Relaxed crystal structures

CsTmW2O8 (P-3m1), relaxed in HSE06:
{"group": "P-3m1", "cell": {"a": 5.991, "c": 8.4}, "sites": [["Cs", "1a", 0, 0, 0], ["Tm", "1b", 0, 0, 0.5], ["W", "2d", "1/3", "2/3", 0.2761], ["O", "2d", "1/3", "2/3", 0.0702], ["O", "6i", 0.1703, 0.8297, 0.3432]]}

CsTmW2O8 (C2/c), relaxed in HSE06:
{"group": "C2/c", "cell": {"a": 10.824, "b": 10.466, "c": 7.57, "beta": 130.61}, "sites": [["Cs", "4e", 0.5, 0.1953, 0.75], ["Tm", "4e", 0, 0.2757, 0.75], ["W", "8f", 0.1929, 0.0018, 0.7253], ["O", "8f", 0.3587, 0.9117, 0.7893], ["O", "8f", 0.0171, 0.8912, 0.4601], ["O", "8f", 0.2877, 0.1509, 0.8781], ["O", "8f", 0.1849, 0.9331, 0.9313]]}

NaDyW2O8 (I-4), relaxed in HSE06:
{"group": "I-4", "cell": {"a": 5.21, "c": 11.249}, "sites": [["Na", "2a", 0, 0, 0], ["Dy", "2c", 0, 0.5, 0.25], ["W", "2b", 0, 0, 0.5], ["W", "2d", 0, 0.5, 0.75], ["O", "8g", 0.145, 0.2422, 0.4105], ["O", "8g", 0.1635, 0.7419, 0.8322]]}

NaDyW2O8 (P2/c), relaxed in HSE06:
{"group": "P2/c", "cell": {"a": 10.394, "b": 5.646, "c": 5.132, "beta": 93.64}, "sites": [["Dy", "2e", 0, 0.7397, 0.25], ["Na", "2f", 0.5, 0.6825, 0.25], ["W", "4g", 0.2465, 0.1826, 0.217], ["O", "4g", 0.3301, 0.8947, 0.419], ["O", "4g", 0.1259, 0.9265, -0.0263], ["O", "4g", 0.3596, 0.3641, 0.3734], ["O", "4g", 0.1242, 0.3963, 0.1]]}

RbTmW2O8 (P-1), relaxed in HSE06:
{"group": "P-1", "cell": {"a": 7.359, "b": 7.564, "c": 7.52, "alpha": 118.17, "beta": 117.89, "gamma": 87.99}, "sites": [["Rb", "2i", 0.2971, 0.6936, 0.747], ["Tm", "2i", 0.7401, 0.2879, 0.7576], ["W", "2i", 0.1987, 0.1924, 0.7292], ["W", "2i", 0.8009, 0.8092, 0.7694], ["O", "2i", 0.4593, 0.2819, 0.8041], ["O", "2i", 0.7279, 0.5545, 0.706], ["O", "2i", 0.1305, 0.9137, 0.4663], ["O", "2i", 0.0945, 0.8752, 0.0408], ["O", "2i", 0.1204, 0.427, 0.8718], ["O", "2i", 0.5492, 0.8548, 0.6145], ["O", "2i", 0.2637, 0.1165, 0.9375], ["O", "2i", 0.8811, 0.7453, 0.5615]]}
